Relaxed structures from a DFT study of N on O's site in amorphous In-Zn oxide (In:Zn = 1:1)

They can include metastable forms and reference structures, such as a clean host or a free molecule. Learned potentials proposed many of the starting structures, and made any amorphous part.

A periodic cell (In36NO89Zn36, charge +1), relaxed in r2SCAN:
162
Lattice="12.7836 0 0 0 12.7836 0 0 0 12.7836" pbc="T T T"
Zn 5.034 4.984 0.02
O 2.095 3.755 0.226
O 8.132 5.27 0.21
O 5.312 6.977 0.232
Zn 8.524 0.713 0.4
In 10.298 5.562 0.385
In 4.561 12.153 0.421
O 10.739 0.957 0.545
Zn 0.991 2.226 0.473
In 7.529 7.257 0.511
O 9.622 7.73 0.587
Zn 5.337 9.055 0.594
Zn 5.829 2.316 0.723
Zn 1.622 10.319 0.78
O 12.101 6.354 0.973
O 2.345 6.614 0.955
O 7.809 2.573 1.061
O 10.779 10.422 1.148
Zn 10.681 2.769 1.293
In 11.617 8.396 1.252
In 0.993 5.064 1.476
In 8.66 10.497 1.512
In 11.993 12.347 1.498
O 12.514 3.313 1.685
O 5.423 4.144 1.766
O 3.015 11.358 1.772
O 0.925 0.839 1.92
O 4.43 1.06 1.937
N 6.782 9.553 1.914
O 8.518 12.532 2.005
O 4.106 8.586 2.062
In 7.696 4.39 2.156
O 9.934 4.361 2.222
O 0.663 9.258 2.162
O 5.995 10.879 2.173
Zn 5.046 6.769 2.267
O 7.037 6.681 2.547
In 2.242 7.815 2.698
In 2.651 0.351 3.013
O 1.992 3.78 3.166
O 0.829 6.37 3.345
In 4.274 10.283 3.298
In 5.864 0.652 3.433
In 4.039 3.861 3.385
In 0.275 2.365 3.502
O 11.097 8.407 3.531
O 11.636 11.796 3.466
O 3.809 6.12 3.593
Zn 6.993 8.409 3.635
Zn 12.288 10.006 3.67
In 9.566 12.448 3.738
O 8.792 10.355 3.803
O 10.923 1.775 3.869
O 8.13 4.066 4.178
O 5.328 2.486 4.266
In 10.229 3.789 4.315
O 4.206 12.26 4.261
In 11.859 6.722 4.437
O 2.795 9.162 4.43
O 7.388 12.748 4.566
O 1.519 1.113 4.671
O 12.441 4.052 4.848
Zn 9.698 8.977 4.808
O 5.592 9.461 4.787
Zn 7.116 10.765 4.835
In 1.516 5.108 4.9
Zn 8.063 5.911 5.101
O 10.159 5.832 5.17
Zn 6.701 3.355 5.292
O 8.047 7.903 5.303
Zn 4.4 6.005 5.433
Zn 1.79 10.421 5.425
O 6.178 5.286 5.497
O 3.28 4.365 5.619
O 12.751 9.928 5.648
Zn 11.019 1.185 5.787
O 9.834 12.419 5.784
Zn 4.158 8.723 5.933
O 0.393 6.645 6.074
Zn 4.186 12.69 6.179
Zn 11.249 11.11 6.347
O 10.391 2.932 6.392
O 2.436 11.78 6.545
In 7.921 0.117 6.699
O 10.204 9.473 6.747
In 1.38 0.85 6.826
O 7.297 2.247 6.763
Zn 0.574 8.418 6.847
O 7.464 10.784 6.762
Zn 12.114 3.757 6.85
O 12.159 0.08 6.99
O 4.755 7.153 7.02
O 8.31 4.968 7.149
Zn 10.001 5.981 7.153
O 5.809 12.773 7.167
O 3.505 1.499 7.312
O 2.546 8.917 7.314
In 8.102 8.895 7.287
O 0.92 2.861 7.462
In 2.949 3.617 7.6
In 6.316 5.556 7.567
Zn 5.6 1.901 7.698
In 8.896 3.021 7.89
O 2.303 5.608 7.987
O 5.07 3.919 8.056
O 9.242 0.897 8.237
O 11.437 5.104 8.15
Zn 2.452 10.732 8.168
O 9.198 7.358 8.298
Zn 6.062 11.148 8.326
Zn 11.249 0.627 8.607
In 3.286 7.334 8.588
Zn 10.671 8.701 8.567
O 12.528 8.131 8.665
In 0.445 6.03 8.821
O 6.767 9.274 8.927
O 4.157 11.363 9.002
O 1.456 0.537 9.082
In 3.538 0.728 9.489
O 11.448 2.282 9.591
Zn 0.716 2.45 9.611
O 6.586 5.983 9.559
O 5.415 1.645 9.688
Zn 8.548 6.013 9.699
O 2.896 2.955 9.769
O 8.86 3.976 9.77
O 7.302 11.936 9.764
O 1.489 10.566 9.852
Zn 9.055 0.064 10.004
In 4.918 3.746 10.137
Zn 6.137 7.774 10.091
O 9.841 9.577 10.139
In 11.018 4.272 10.21
O 1.762 7.111 10.23
O 4.25 8.228 10.238
O 0.378 4.464 10.259
O 11.006 12.43 10.415
In 0.665 8.819 10.617
In 7.745 10.128 10.719
Zn 6.582 0.637 10.844
In 3.653 10.312 10.774
O 10.153 6.135 10.926
In 1.049 12.402 10.975
Zn 2.101 4.233 11.189
O 3.838 5.264 11.235
O 8.456 1.357 11.332
Zn 9.964 7.997 11.34
O 7.569 8.154 11.421
O 0.463 1.54 11.543
Zn 11.243 1.464 11.474
O 3.18 12.419 11.461
In 10.836 10.772 11.747
In 8.219 3.416 11.793
O 6.062 3.564 11.832
In 3.2 7.194 11.943
O 11.829 8.825 11.863
O 2.341 9.209 12.113
O 5.271 10.431 12.079
O 10.411 3.593 12.182
O 8.764 11.15 12.234
O 0.183 11.407 12.606
O 6.107 0.575 12.673

A periodic cell (In36NO89Zn36, charge +1), relaxed in HSE06:
162
Lattice="12.7836 0 0 0 12.7836 0 0 0 12.7836" pbc="T T T"
O 2.09 3.765 0.231
O 8.142 5.279 0.195
O 5.306 6.993 0.227
Zn 8.62 0.787 0.444
In 10.299 5.569 0.371
In 4.427 12.23 0.437
O 10.759 0.987 0.547
Zn 1.002 2.224 0.487
In 7.537 7.256 0.49
O 9.629 7.721 0.554
Zn 5.349 9.085 0.613
Zn 5.872 2.37 0.693
Zn 1.595 10.316 0.773
O 2.337 6.628 0.939
O 7.849 2.604 1.041
O 12.093 6.359 0.963
O 10.776 10.399 1.152
Zn 10.715 2.81 1.29
In 11.612 8.39 1.257
In 0.995 5.077 1.458
In 8.653 10.481 1.464
In 11.966 12.36 1.517
O 12.537 3.336 1.69
O 5.445 4.115 1.717
O 2.972 11.344 1.815
O 0.898 0.834 1.941
N 6.795 9.558 1.932
O 4.334 1.036 2.017
O 8.592 12.496 1.972
In 7.726 4.41 2.144
O 4.101 8.574 2.08
O 9.945 4.393 2.217
O 0.652 9.246 2.157
Zn 5.052 6.779 2.259
O 6.041 10.832 2.27
O 7.048 6.667 2.509
In 2.232 7.827 2.672
In 2.593 0.31 3.063
O 2.008 3.771 3.163
In 4.045 3.849 3.31
O 0.852 6.364 3.32
In 4.277 10.262 3.308
In 5.769 0.656 3.493
In 0.287 2.388 3.502
O 11.111 8.379 3.532
O 11.602 11.78 3.463
O 3.856 6.051 3.579
Zn 7.024 8.394 3.624
Zn 12.287 9.994 3.669
In 9.522 12.364 3.743
O 8.77 10.324 3.804
O 10.964 1.828 3.851
O 5.324 2.524 4.248
O 8.146 4.072 4.161
In 10.241 3.799 4.306
O 4.166 12.221 4.306
In 11.883 6.698 4.417
O 2.796 9.146 4.43
O 7.345 12.751 4.54
O 1.484 1.107 4.688
O 12.463 4.077 4.842
Zn 9.708 8.96 4.797
O 5.591 9.421 4.786
Zn 7.077 10.764 4.818
In 1.538 5.107 4.87
Zn 8.082 5.895 5.133
O 10.187 5.823 5.16
Zn 6.717 3.353 5.277
O 8.064 7.89 5.302
Zn 4.415 5.937 5.436
Zn 1.809 10.402 5.448
O 6.204 5.272 5.537
O 3.251 4.357 5.649
O 12.762 9.93 5.639
Zn 11.017 1.194 5.739
O 9.812 12.447 5.761
Zn 4.163 8.685 5.925
O 0.421 6.65 6.025
Zn 4.159 12.667 6.229
Zn 11.26 11.133 6.333
O 10.399 2.938 6.386
O 2.405 11.778 6.577
In 7.905 0.119 6.676
O 10.21 9.503 6.733
O 7.469 10.794 6.744
In 1.363 0.848 6.84
O 7.285 2.244 6.766
Zn 12.128 3.766 6.837
Zn 0.586 8.398 6.835
O 12.139 0.097 6.979
O 4.73 7.122 7.02
Zn 10.028 5.97 7.143
O 8.323 4.969 7.169
O 5.809 12.767 7.176
O 3.493 1.495 7.335
O 2.546 8.914 7.322
In 8.12 8.908 7.253
O 0.92 2.852 7.469
In 2.937 3.617 7.61
In 6.312 5.535 7.588
Zn 5.595 1.888 7.726
In 8.899 3.014 7.867
O 2.297 5.603 8.027
O 5.061 3.914 8.092
O 9.219 0.896 8.232
O 11.465 5.108 8.152
Zn 2.451 10.719 8.192
O 9.226 7.376 8.252
Zn 6.077 11.158 8.352
Zn 10.699 8.697 8.525
Zn 11.223 0.635 8.599
In 3.281 7.33 8.587
O 12.551 8.111 8.664
In 0.454 6.023 8.855
O 6.819 9.285 8.903
O 4.148 11.358 9.033
O 1.439 0.528 9.084
In 3.509 0.716 9.493
O 6.63 6.049 9.525
O 11.449 2.281 9.597
Zn 0.713 2.45 9.613
Zn 8.578 6.012 9.642
O 5.381 1.611 9.711
O 8.883 3.961 9.748
O 2.875 2.947 9.775
O 7.302 11.924 9.803
O 1.466 10.569 9.868
Zn 9.038 0.099 10.018
Zn 6.131 7.814 10.081
O 9.905 9.546 10.135
In 4.876 3.694 10.153
In 11.022 4.264 10.2
O 1.769 7.11 10.244
O 4.234 8.247 10.227
O 0.366 4.469 10.279
O 10.996 12.427 10.419
In 0.68 8.811 10.613
In 7.859 10.105 10.651
In 3.626 10.324 10.8
Zn 6.557 0.604 10.896
O 10.16 6.126 10.9
In 1.019 12.406 10.971
Zn 2.099 4.245 11.198
O 3.846 5.264 11.223
Zn 10.064 7.98 11.339
O 8.419 1.357 11.36
Zn 11.267 1.457 11.467
O 7.479 8.235 11.466
O 3.117 12.443 11.457
O 0.472 1.54 11.551
In 8.239 3.429 11.766
O 6.103 3.603 11.778
In 10.866 10.773 11.757
In 3.208 7.196 11.938
O 11.867 8.838 11.874
O 2.32 9.201 12.109
O 10.411 3.613 12.174
O 5.125 10.504 12.188
O 8.808 11.111 12.204
O 0.155 11.434 12.617
O 5.963 0.638 12.687
Zn 5.097 5.019 12.759

A periodic cell (In36NO89Zn36, net moment 1 μB), relaxed in r2SCAN:
162
Lattice="12.7836 0 0 0 12.7836 0 0 0 12.7836" pbc="T T T"
O 8.186 5.282 0.181
O 5.321 7.012 0.212
O 2.159 3.749 0.273
Zn 8.652 0.797 0.428
In 10.345 5.587 0.355
O 10.736 1.021 0.545
Zn 1.006 2.237 0.512
In 7.536 7.243 0.484
In 4.378 12.289 0.492
Zn 5.939 2.474 0.557
O 9.664 7.698 0.557
Zn 5.467 9.248 0.622
Zn 1.54 10.334 0.749
O 12.161 6.389 0.913
O 7.883 2.622 1.012
O 2.481 6.632 1.007
O 10.752 10.44 1.141
Zn 10.715 2.834 1.289
In 11.605 8.419 1.251
In 1.042 5.127 1.46
In 8.633 10.527 1.476
In 11.911 12.359 1.535
O 5.4 4.091 1.627
O 12.54 3.392 1.67
N 7.138 9.082 1.693
O 2.827 11.388 1.791
O 4.152 8.74 1.944
O 0.791 0.872 1.97
O 8.573 12.543 1.982
O 3.959 1.255 2.052
In 7.73 4.414 2.148
O 5.677 11.579 2.105
O 9.972 4.42 2.217
Zn 5.011 6.865 2.249
O 0.637 9.263 2.16
O 6.984 6.476 2.552
In 2.283 7.916 2.7
In 3.935 3.23 2.863
In 2.428 0.224 3.145
O 2.024 3.863 3.139
In 4.308 10.406 3.215
In 5.77 0.496 3.338
O 0.867 6.414 3.319
In 0.253 2.439 3.5
Zn 7.146 8.301 3.542
O 11.102 8.398 3.524
O 11.586 11.772 3.501
Zn 12.319 10.002 3.706
O 3.869 6.726 3.846
O 8.77 10.323 3.771
In 9.503 12.402 3.777
O 10.937 1.807 3.86
O 5.423 2.403 4.073
O 8.168 4.009 4.159
In 10.246 3.796 4.313
In 11.871 6.697 4.4
O 2.861 9.257 4.371
O 4.074 12.267 4.35
O 5.723 9.397 4.49
O 7.36 12.716 4.569
O 1.404 1.175 4.734
O 12.462 4.119 4.825
Zn 9.713 8.974 4.801
Zn 7.108 10.743 4.813
In 1.565 5.17 4.88
Zn 8.085 5.852 5.106
Zn 6.7 3.254 5.19
O 10.171 5.827 5.168
Zn 4.43 5.614 5.301
O 8.076 7.856 5.286
Zn 4.35 8.249 5.314
O 6.228 5.176 5.471
O 3.187 4.231 5.636
Zn 1.9 10.273 5.613
O 12.767 9.941 5.653
Zn 11.029 1.184 5.76
O 9.823 12.427 5.806
O 0.378 6.657 6.048
Zn 4.14 12.673 6.243
Zn 11.274 11.123 6.335
O 10.414 2.939 6.391
O 2.379 11.801 6.619
In 7.883 0.107 6.686
O 7.272 2.239 6.736
O 10.194 9.488 6.73
O 7.419 10.765 6.738
Zn 12.132 3.799 6.827
In 1.349 0.865 6.873
O 4.741 7.118 6.894
Zn 0.446 8.407 6.884
O 12.129 0.094 7.013
O 8.313 4.995 7.137
Zn 10.015 5.998 7.154
O 5.787 12.769 7.197
In 8.081 8.891 7.257
O 3.486 1.511 7.352
O 2.305 8.973 7.393
O 0.891 2.881 7.505
In 6.288 5.584 7.518
In 2.916 3.634 7.635
Zn 5.578 1.909 7.696
In 8.874 3.033 7.844
O 5.058 3.936 8.02
O 2.32 5.651 7.984
O 11.47 5.137 8.139
O 9.195 0.913 8.244
Zn 2.384 10.764 8.244
O 9.176 7.374 8.278
Zn 6.023 11.147 8.344
In 3.295 7.439 8.457
Zn 11.198 0.658 8.605
Zn 10.631 8.721 8.564
O 12.453 8.101 8.713
In 0.483 6.047 8.856
O 6.761 9.294 8.911
O 4.12 11.391 9.042
O 1.433 0.579 9.113
In 3.521 0.759 9.526
O 6.568 6.009 9.507
O 11.44 2.306 9.59
Zn 0.704 2.479 9.623
O 5.406 1.676 9.685
O 8.883 3.998 9.722
Zn 8.527 6.04 9.681
O 2.899 2.981 9.792
O 7.268 11.949 9.783
O 1.401 10.616 9.903
Zn 9.017 0.092 10.022
In 4.928 3.79 10.096
Zn 6.119 7.794 10.069
O 9.838 9.61 10.129
In 11.032 4.307 10.166
O 1.78 7.145 10.228
O 4.239 8.277 10.188
O 0.395 4.48 10.291
O 10.981 12.478 10.428
In 0.648 8.822 10.604
In 7.748 10.128 10.7
In 3.64 10.35 10.817
Zn 6.531 0.62 10.877
O 10.159 6.151 10.886
In 0.988 12.44 10.988
Zn 2.124 4.231 11.225
O 3.832 5.29 11.215
Zn 9.966 8.012 11.321
O 8.392 1.363 11.358
O 7.61 8.124 11.354
Zn 11.255 1.52 11.472
O 3.097 12.443 11.479
O 0.463 1.593 11.572
In 8.282 3.457 11.734
O 6.163 3.717 11.719
In 10.833 10.797 11.738
In 3.233 7.239 11.924
O 11.819 8.854 11.863
O 10.453 3.61 12.148
O 2.319 9.224 12.112
O 5.269 10.56 12.088
O 8.756 11.178 12.204
O 5.792 0.783 12.605
O 0.111 11.455 12.619
Zn 5.085 5.074 12.733

A periodic cell (In36NO89Zn36, net moment 1 μB), relaxed in HSE06:
162
Lattice="12.7836 0 0 0 12.7836 0 0 0 12.7836" pbc="T T T"
O 8.188 5.286 0.171
O 5.322 7.033 0.201
O 2.152 3.753 0.287
In 10.342 5.589 0.347
Zn 8.674 0.84 0.463
Zn 1.007 2.234 0.527
Zn 5.964 2.497 0.537
In 7.546 7.243 0.462
O 9.668 7.693 0.543
In 4.357 12.291 0.515
O 10.747 1.038 0.551
Zn 5.453 9.214 0.603
Zn 1.532 10.331 0.751
O 12.152 6.383 0.907
O 7.891 2.648 1.012
O 2.471 6.641 0.996
O 10.768 10.416 1.136
In 11.614 8.406 1.246
Zn 10.744 2.858 1.289
In 8.662 10.507 1.432
In 1.044 5.136 1.456
In 11.892 12.369 1.543
O 5.397 4.106 1.605
O 12.56 3.408 1.686
N 7.145 9.102 1.68
O 2.805 11.393 1.809
O 0.768 0.868 1.989
O 4.146 8.737 1.957
O 8.63 12.502 1.962
O 3.91 1.248 2.071
In 7.753 4.436 2.14
O 5.646 11.612 2.136
O 9.976 4.439 2.212
Zn 5.021 6.873 2.249
O 0.64 9.243 2.155
O 7 6.497 2.514
In 2.291 7.909 2.698
In 3.933 3.224 2.802
O 2.047 3.861 3.148
In 2.403 0.221 3.157
In 4.296 10.406 3.209
O 0.876 6.406 3.304
In 5.716 0.492 3.378
In 0.265 2.453 3.507
Zn 7.166 8.312 3.538
O 11.111 8.379 3.523
O 11.552 11.755 3.488
Zn 12.321 9.991 3.696
O 3.878 6.72 3.849
O 8.742 10.281 3.769
In 9.465 12.325 3.782
O 10.968 1.859 3.851
O 5.421 2.419 4.031
O 8.176 4.029 4.148
In 10.253 3.811 4.308
In 11.888 6.689 4.388
O 2.86 9.26 4.367
O 4.041 12.259 4.369
O 5.719 9.394 4.472
O 7.338 12.708 4.561
O 1.385 1.166 4.74
O 12.478 4.128 4.83
Zn 9.721 8.954 4.798
Zn 7.086 10.738 4.825
In 1.568 5.169 4.863
Zn 8.09 5.843 5.141
Zn 6.703 3.252 5.165
O 10.194 5.825 5.162
Zn 4.429 5.609 5.314
O 8.08 7.85 5.295
Zn 4.352 8.241 5.296
O 6.226 5.164 5.497
O 12.776 9.943 5.643
Zn 1.909 10.271 5.624
Zn 11.018 1.194 5.724
O 3.16 4.264 5.68
O 9.809 12.446 5.786
O 0.398 6.666 6.01
Zn 11.287 11.141 6.323
Zn 4.119 12.67 6.266
O 10.412 2.949 6.39
O 2.359 11.805 6.641
In 7.872 0.113 6.671
O 7.257 2.241 6.731
O 10.202 9.507 6.72
O 7.439 10.772 6.739
Zn 12.139 3.8 6.826
In 1.337 0.865 6.879
O 4.728 7.109 6.894
Zn 0.463 8.393 6.876
O 12.114 0.114 7.004
Zn 10.037 5.984 7.148
O 8.315 5 7.151
In 8.103 8.898 7.242
O 5.787 12.761 7.195
O 3.477 1.514 7.367
O 2.308 8.973 7.405
O 0.894 2.871 7.514
In 6.272 5.564 7.53
Zn 5.57 1.899 7.713
In 2.902 3.638 7.653
In 8.866 3.032 7.824
O 2.312 5.652 8.033
O 5.044 3.933 8.059
O 11.492 5.137 8.15
O 9.172 0.918 8.238
O 9.205 7.385 8.245
Zn 2.379 10.76 8.261
Zn 6.035 11.155 8.363
In 3.292 7.436 8.451
Zn 10.66 8.715 8.534
Zn 11.177 0.663 8.602
O 12.478 8.088 8.713
In 0.486 6.043 8.9
O 6.801 9.3 8.895
O 1.429 0.567 9.121
O 4.115 11.382 9.059
In 3.504 0.742 9.526
O 6.6 6.057 9.473
O 11.443 2.301 9.602
Zn 0.701 2.469 9.63
Zn 8.548 6.034 9.636
O 5.379 1.648 9.698
O 8.896 3.98 9.707
O 2.882 2.971 9.802
O 7.267 11.934 9.815
O 1.386 10.619 9.918
Zn 8.998 0.12 10.031
In 4.892 3.743 10.117
Zn 6.117 7.819 10.057
O 9.889 9.585 10.122
In 11.031 4.294 10.165
O 4.225 8.279 10.175
O 0.382 4.478 10.312
O 1.772 7.143 10.256
O 10.956 12.473 10.426
In 0.662 8.823 10.604
In 7.835 10.107 10.646
In 3.629 10.356 10.832
Zn 6.51 0.599 10.91
O 10.161 6.139 10.87
In 1.002 12.441 11.003
Zn 2.12 4.231 11.239
O 3.835 5.285 11.214
Zn 10.024 7.996 11.321
O 8.366 1.368 11.38
O 7.577 8.162 11.37
Zn 11.27 1.496 11.47
O 3.086 12.45 11.479
O 0.469 1.583 11.583
In 8.291 3.463 11.721
O 6.18 3.73 11.688
In 10.861 10.794 11.735
In 3.222 7.235 11.917
O 11.847 8.861 11.866
O 10.444 3.626 12.148
O 2.315 9.223 12.106
O 5.184 10.584 12.149
O 8.796 11.135 12.178
O 5.734 0.807 12.615
O 0.098 11.473 12.625
Zn 5.117 5.095 12.706

A periodic cell (In36NO89Zn36, charge -1), relaxed in r2SCAN:
162
Lattice="12.7836 0 0 0 12.7836 0 0 0 12.7836" pbc="T T T"
O 8.169 5.313 0.212
O 2.155 3.754 0.252
O 5.357 6.903 0.284
Zn 8.669 0.775 0.442
In 10.344 5.58 0.356
In 7.563 7.316 0.442
Zn 0.996 2.249 0.507
O 9.758 7.672 0.479
In 4.252 12.384 0.511
O 10.738 1.025 0.555
Zn 5.947 2.455 0.577
Zn 1.531 10.319 0.741
O 12.183 6.35 0.91
Zn 5.651 9.674 0.856
O 7.905 2.604 1.011
O 2.467 6.649 0.99
O 10.802 10.411 1.137
In 11.65 8.382 1.225
Zn 10.709 2.838 1.306
In 1.063 5.13 1.457
In 8.69 10.433 1.451
In 11.907 12.354 1.542
N 7.228 8.991 1.642
O 12.537 3.408 1.661
O 5.413 4.021 1.668
O 2.747 11.416 1.824
O 4.157 8.794 1.916
O 8.598 12.464 1.949
O 0.76 0.896 1.979
O 3.901 1.276 2.094
In 7.711 4.406 2.134
O 5.573 11.613 2.103
O 9.965 4.423 2.226
O 0.649 9.242 2.155
Zn 5.123 6.984 2.271
In 2.32 7.909 2.688
O 7.025 6.382 2.836
In 3.932 3.241 2.935
O 2.012 3.873 3.149
In 2.37 0.242 3.18
In 4.234 10.422 3.247
O 0.887 6.421 3.327
In 5.715 0.491 3.37
In 0.23 2.48 3.496
Zn 7.179 8.404 3.496
O 11.112 8.361 3.519
O 11.584 11.752 3.507
Zn 12.319 9.97 3.692
O 3.918 6.763 3.845
O 8.772 10.306 3.789
In 9.486 12.367 3.764
O 10.937 1.82 3.854
O 8.132 3.914 4.132
O 5.368 2.371 4.167
In 10.189 3.781 4.331
In 11.841 6.619 4.368
O 2.839 9.243 4.398
O 4.019 12.277 4.38
O 5.696 9.442 4.495
O 7.345 12.716 4.552
Zn 7.927 5.953 4.734
O 1.356 1.209 4.755
O 12.428 4.177 4.814
Zn 9.73 8.946 4.791
Zn 7.1 10.747 4.819
In 1.569 5.193 4.903
O 10.061 5.833 5.096
Zn 6.706 3.227 5.227
Zn 4.467 5.624 5.275
O 8.052 7.902 5.276
Zn 4.366 8.255 5.326
O 6.255 5.152 5.491
O 3.211 4.241 5.607
O 12.767 9.943 5.645
Zn 1.894 10.285 5.627
Zn 11.037 1.176 5.741
O 9.818 12.434 5.789
O 0.34 6.651 6.038
Zn 11.269 11.12 6.317
Zn 4.124 12.678 6.271
O 10.411 2.92 6.398
O 2.36 11.809 6.64
In 7.884 0.099 6.684
O 10.2 9.486 6.711
O 7.435 10.778 6.739
O 7.284 2.205 6.764
Zn 12.114 3.812 6.822
In 1.334 0.878 6.887
O 4.758 7.115 6.904
Zn 0.46 8.4 6.856
O 12.122 0.087 7.009
Zn 9.934 5.968 7.07
In 8.077 8.887 7.226
O 5.779 12.757 7.203
O 8.313 4.925 7.294
O 3.476 1.514 7.361
O 2.316 8.968 7.403
O 0.892 2.909 7.484
In 6.317 5.569 7.514
In 2.931 3.64 7.619
Zn 5.585 1.895 7.721
In 8.89 2.985 7.893
O 2.317 5.657 7.925
O 5.066 3.921 8.013
O 11.439 5.154 8.109
O 9.166 7.366 8.239
O 9.204 0.869 8.266
Zn 2.397 10.756 8.256
Zn 6.019 11.147 8.36
In 3.309 7.429 8.476
Zn 10.652 8.672 8.509
Zn 11.205 0.642 8.611
O 12.479 8.089 8.692
In 0.482 6.043 8.812
O 6.761 9.291 8.877
O 1.409 0.611 9.107
O 4.114 11.408 9.066
O 6.537 5.979 9.517
In 3.5 0.791 9.552
O 11.432 2.311 9.573
Zn 0.701 2.506 9.622
Zn 8.52 5.991 9.627
O 5.407 1.672 9.702
O 2.906 3.007 9.783
O 8.88 3.943 9.777
O 7.271 11.925 9.8
O 1.389 10.626 9.9
Zn 6.136 7.786 10.05
Zn 9.025 0.074 10.057
In 4.954 3.818 10.096
O 9.916 9.594 10.082
In 11.028 4.311 10.15
O 1.832 7.119 10.196
O 4.268 8.302 10.207
O 0.395 4.491 10.264
O 11.022 12.48 10.438
In 0.701 8.793 10.579
In 7.848 10.082 10.623
O 10.156 6.125 10.844
In 3.63 10.376 10.846
Zn 6.512 0.581 10.904
In 0.932 12.454 10.962
Zn 2.132 4.28 11.211
O 3.851 5.299 11.223
Zn 10.034 7.984 11.274
O 7.675 8.089 11.259
O 8.379 1.333 11.381
Zn 11.244 1.549 11.48
O 3.029 12.502 11.471
O 0.444 1.617 11.566
O 6.167 3.696 11.735
In 10.886 10.77 11.729
In 8.282 3.447 11.762
O 11.879 8.842 11.837
In 3.345 7.273 11.978
O 2.316 9.218 12.103
O 10.46 3.603 12.155
O 5.162 10.693 12.162
O 8.812 11.126 12.164
O 5.732 0.797 12.606
O 0.116 11.467 12.621
Zn 5.087 5.024 12.775

A periodic cell (In36NO89Zn36, charge -1), relaxed in HSE06:
162
Lattice="12.7836 0 0 0 12.7836 0 0 0 12.7836" pbc="T T T"
O 8.161 5.329 0.214
O 2.143 3.759 0.269
In 10.338 5.586 0.349
O 5.357 6.928 0.276
In 7.572 7.332 0.415
Zn 8.686 0.807 0.469
Zn 0.991 2.247 0.523
O 9.769 7.666 0.461
In 4.247 12.38 0.526
O 10.747 1.04 0.562
Zn 5.975 2.473 0.55
Zn 1.528 10.317 0.744
O 12.175 6.348 0.899
Zn 5.633 9.648 0.859
O 7.915 2.63 1.009
O 2.458 6.658 0.982
O 10.804 10.394 1.127
In 11.654 8.375 1.211
Zn 10.733 2.86 1.31
In 8.696 10.42 1.405
In 1.059 5.141 1.453
In 11.886 12.357 1.544
O 5.416 4.033 1.637
N 7.241 8.991 1.616
O 12.555 3.42 1.682
O 2.736 11.419 1.837
O 4.152 8.791 1.937
O 8.639 12.432 1.934
O 0.738 0.888 1.996
O 3.866 1.262 2.094
In 7.73 4.426 2.13
O 0.649 9.224 2.147
O 5.549 11.628 2.127
O 9.966 4.443 2.221
Zn 5.128 6.982 2.274
In 2.324 7.901 2.688
O 7.022 6.385 2.846
In 3.934 3.23 2.855
In 2.354 0.241 3.181
O 2.039 3.868 3.156
In 4.222 10.424 3.25
O 0.891 6.411 3.31
In 5.678 0.483 3.397
In 0.244 2.489 3.508
O 11.118 8.348 3.519
Zn 7.202 8.431 3.481
O 11.548 11.735 3.49
Zn 12.319 9.96 3.682
O 10.967 1.876 3.85
O 8.735 10.264 3.79
In 9.447 12.29 3.766
O 3.915 6.754 3.851
O 5.371 2.387 4.109
O 8.143 3.938 4.125
In 10.198 3.803 4.326
In 11.859 6.624 4.364
O 2.835 9.246 4.393
O 3.994 12.275 4.389
O 5.689 9.439 4.482
O 7.323 12.705 4.547
Zn 7.903 5.963 4.73
O 1.347 1.196 4.757
O 12.451 4.18 4.823
Zn 9.734 8.929 4.793
Zn 7.076 10.742 4.844
In 1.572 5.19 4.879
O 10.09 5.834 5.092
Zn 6.707 3.221 5.195
Zn 4.464 5.617 5.292
O 8.055 7.901 5.287
Zn 4.366 8.246 5.31
O 6.254 5.14 5.518
O 12.775 9.944 5.636
Zn 1.9 10.28 5.641
Zn 11.019 1.193 5.713
O 3.18 4.276 5.658
O 9.804 12.455 5.765
O 0.366 6.663 6
Zn 11.281 11.141 6.305
Zn 4.103 12.68 6.286
O 10.404 2.937 6.399
In 7.876 0.108 6.669
O 10.211 9.508 6.702
O 7.458 10.789 6.748
O 2.344 11.811 6.658
O 7.269 2.21 6.756
Zn 12.121 3.816 6.825
In 1.323 0.877 6.891
O 4.738 7.104 6.907
Zn 0.475 8.389 6.854
O 12.107 0.11 6.999
Zn 9.949 5.96 7.061
In 8.101 8.897 7.218
O 5.778 12.751 7.195
O 3.465 1.517 7.375
O 8.313 4.941 7.353
O 2.319 8.968 7.416
O 0.892 2.894 7.496
In 6.296 5.55 7.527
In 2.912 3.645 7.64
Zn 5.574 1.887 7.732
In 8.88 2.985 7.876
O 5.047 3.918 8.047
O 2.305 5.655 7.988
O 11.461 5.157 8.12
O 9.197 7.383 8.21
O 9.185 0.877 8.257
Zn 2.393 10.754 8.272
Zn 6.032 11.157 8.372
In 3.302 7.426 8.477
Zn 10.677 8.678 8.488
Zn 11.188 0.648 8.611
O 12.501 8.079 8.697
In 0.48 6.042 8.864
O 6.792 9.298 8.861
O 1.408 0.593 9.116
O 4.111 11.397 9.081
In 3.487 0.772 9.548
O 6.559 6.013 9.491
O 11.441 2.306 9.591
Zn 0.701 2.494 9.633
Zn 8.537 5.959 9.559
O 5.379 1.648 9.711
O 2.889 2.993 9.796
O 8.901 3.907 9.773
O 7.27 11.917 9.823
O 1.381 10.626 9.916
Zn 6.144 7.806 10.034
Zn 9.009 0.097 10.061
In 4.918 3.773 10.113
O 9.948 9.582 10.076
In 11.028 4.298 10.153
O 1.827 7.124 10.229
O 4.261 8.297 10.196
O 0.384 4.49 10.29
O 10.996 12.474 10.436
In 0.713 8.797 10.586
In 7.898 10.075 10.587
O 10.151 6.11 10.823
Zn 6.499 0.572 10.927
In 3.635 10.373 10.857
In 0.956 12.449 10.981
Zn 2.131 4.278 11.227
O 3.857 5.289 11.222
Zn 10.058 7.967 11.26
O 7.662 8.123 11.26
O 8.361 1.337 11.399
Zn 11.26 1.52 11.48
O 3.033 12.497 11.474
O 0.455 1.598 11.58
O 6.188 3.704 11.701
In 10.898 10.765 11.722
In 8.295 3.452 11.755
O 11.895 8.849 11.834
In 3.336 7.265 11.97
O 2.326 9.22 12.101
O 8.837 11.1 12.141
O 10.453 3.623 12.163
O 5.123 10.7 12.197
O 5.699 0.81 12.617
O 0.104 11.478 12.625
Zn 5.142 5.052 12.74
